Relaxed structures: TeO2 on BiTeBr

In the stack, the two sheets are strained by up to about 3% to share a cell.

The stack (Bi15Br15O64Te47), relaxed in r2SCAN+rVV10:
141
Lattice="15.3326 0 0 -0.8297 15.3101 0 0 0 24.6433" pbc="T T F"
Te 2.355 0.669 6.984
Te 13.545 1.694 6.988
Te 9.4 2.713 6.987
Te 5.259 3.733 6.984
Te 1.112 4.755 6.989
Te 12.302 5.775 6.986
Te 8.159 6.797 6.988
Te 4.013 7.813 6.986
Te -0.129 8.837 6.985
Te 11.058 9.86 6.988
Te 6.917 10.875 6.982
Te 2.769 11.901 6.986
Te 13.957 12.92 6.987
Te 9.818 13.942 6.984
Te 5.668 14.962 6.986
Bi 9.946 5.104 8.747
Bi 5.796 6.123 8.749
Bi 12.842 8.169 8.749
Bi 4.555 10.212 8.747
Bi 7.455 13.271 8.746
Bi 0 0.001 8.755
Bi 11.189 1.016 8.75
Bi 7.044 2.04 8.751
Bi 2.897 3.063 8.751
Bi 14.089 4.08 8.755
Bi 1.655 7.148 8.751
Bi 8.7 9.187 8.754
Bi 0.41 11.23 8.751
Bi 11.605 12.248 8.756
Bi 3.312 14.289 8.751
Br 8.825 0.335 10.576
Br 4.691 1.368 10.613
Br 0.55 2.395 10.583
Br 11.732 3.402 10.608
Br 7.595 4.432 10.594
Br 3.445 5.444 10.573
Br 14.637 6.473 10.617
Br 10.49 7.502 10.573
Br 6.339 8.508 10.596
Br 2.211 9.544 10.594
Br 13.376 10.557 10.577
Br 9.241 11.575 10.617
Br 5.105 12.597 10.562
Br 0.947 13.613 10.607
Br 12.148 14.644 10.612
O 1.69 1.061 13.672
O 9.362 1.077 13.697
O 6.954 2.57 13.672
O 14.605 2.568 13.686
O 5.315 4.889 13.67
O 12.983 4.894 13.676
O 2.905 6.399 13.687
O 10.576 6.394 13.688
O 1.273 8.712 13.683
O 8.942 8.717 13.67
O 6.538 10.228 13.673
O 14.211 10.225 13.691
O 12.569 12.544 13.671
O 4.903 12.55 13.706
O 2.506 14.054 13.674
O 10.159 14.053 13.672
Te 3.553 0.562 14.222
Te 11.222 0.561 14.218
Te 7.555 0.741 14.221
Te 15.219 0.736 14.217
Te 7.176 4.388 14.223
Te 14.842 4.387 14.218
Te 3.513 4.565 14.22
Te 11.18 4.565 14.222
Te 3.137 8.215 14.222
Te 10.803 8.216 14.22
Te 7.14 8.395 14.222
Te 14.804 8.39 14.224
Te 6.768 12.043 14.222
Te 14.431 12.046 14.22
Te 3.097 12.22 14.224
Te 10.765 12.222 14.219
O 5.338 0.033 15.306
O 13.005 0.033 15.302
O 4.139 2.813 15.305
O 11.806 2.811 15.305
O 1.296 3.86 15.304
O 8.962 3.859 15.308
O 0.096 6.639 15.305
O 7.766 6.641 15.308
O 4.92 7.688 15.305
O 12.588 7.688 15.305
O 3.721 10.467 15.305
O 11.391 10.467 15.305
O 0.883 11.518 15.304
O 8.547 11.516 15.304
O -0.317 14.294 15.302
O 7.349 14.295 15.304
O 2.953 0.305 16.005
O 10.625 0.306 16.002
O 0.108 1.348 16
O 7.77 1.349 16.005
O 6.577 4.131 16.006
O 14.246 4.138 16.003
O 3.735 5.178 16.002
O 11.403 5.176 16.006
O 2.539 7.966 16.007
O 10.205 7.965 16.003
O -0.307 9.003 16.007
O 7.362 9.009 16.004
O 6.169 11.789 16.006
O 13.833 11.794 16.003
O 3.311 12.832 16.007
O 10.986 12.834 16.001
Te 4.355 3.429 17.086
Te 12.022 3.428 17.086
Te 0.694 3.61 17.085
Te 8.361 3.609 17.088
Te 0.314 7.255 17.087
Te 7.981 7.256 17.088
Te 4.319 7.437 17.086
Te 11.986 7.437 17.086
Te 3.94 11.083 17.086
Te 11.606 11.082 17.085
Te 0.279 11.266 17.085
Te 7.945 11.264 17.086
Te -0.1 14.911 17.084
Te 7.566 14.91 17.085
Te 3.906 15.093 17.087
Te 11.571 15.092 17.085
O 4.96 1.598 17.64
O 12.626 1.596 17.64
O 2.555 3.108 17.639
O 10.222 3.108 17.641
O 0.92 5.424 17.64
O 8.585 5.425 17.642
O 6.181 6.936 17.64
O 13.847 6.935 17.64
O 4.545 9.253 17.639
O 12.211 9.252 17.641
O 2.14 10.762 17.64
O 9.808 10.763 17.639
O 0.505 13.08 17.64
O 8.171 13.08 17.639
O 5.767 14.59 17.641
O 13.433 14.59 17.638
